Relaxed crystal structures

YbPtSb (F-43m), relaxed in r2SCAN+rVV10:
{"group": "F-43m", "cell": {"a": 6.536}, "sites": [["Yb", "4a", 0, 0, 0], ["Pt", "4c", 0.25, 0.25, 0.25], ["Sb", "4b", 0.5, 0.5, 0.5]]}

CaPtSb (F-43m), relaxed in r2SCAN+rVV10:
{"group": "F-43m", "cell": {"a": 6.58}, "sites": [["Ca", "4a", 0, 0, 0], ["Pt", "4c", 0.25, 0.25, 0.25], ["Sb", "4b", 0.5, 0.5, 0.5]]}

YbNiBi (F-43m), relaxed in r2SCAN+rVV10:
{"group": "F-43m", "cell": {"a": 6.417}, "sites": [["Yb", "4a", 0, 0, 0], ["Ni", "4c", 0.25, 0.25, 0.25], ["Bi", "4b", 0.5, 0.5, 0.5]]}

YNiSb (F-43m), relaxed in r2SCAN+rVV10:
{"group": "F-43m", "cell": {"a": 6.306}, "sites": [["Y", "4a", 0, 0, 0], ["Ni", "4c", 0.25, 0.25, 0.25], ["Sb", "4b", 0.5, 0.5, 0.5]]}

YbNiSb (F-43m), relaxed in r2SCAN+rVV10:
{"group": "F-43m", "cell": {"a": 6.284}, "sites": [["Yb", "4a", 0, 0, 0], ["Ni", "4c", 0.25, 0.25, 0.25], ["Sb", "4b", 0.5, 0.5, 0.5]]}

YPtSb (F-43m), relaxed in r2SCAN+rVV10:
{"group": "F-43m", "cell": {"a": 6.559}, "sites": [["Y", "4a", 0, 0, 0], ["Pt", "4c", 0.25, 0.25, 0.25], ["Sb", "4b", 0.5, 0.5, 0.5]]}

YSb (Fm-3m), relaxed in r2SCAN+rVV10:
{"group": "Fm-3m", "cell": {"a": 6.183}, "sites": [["Y", "4a", 0, 0, 0], ["Sb", "4b", 0.5, 0.5, 0.5]]}
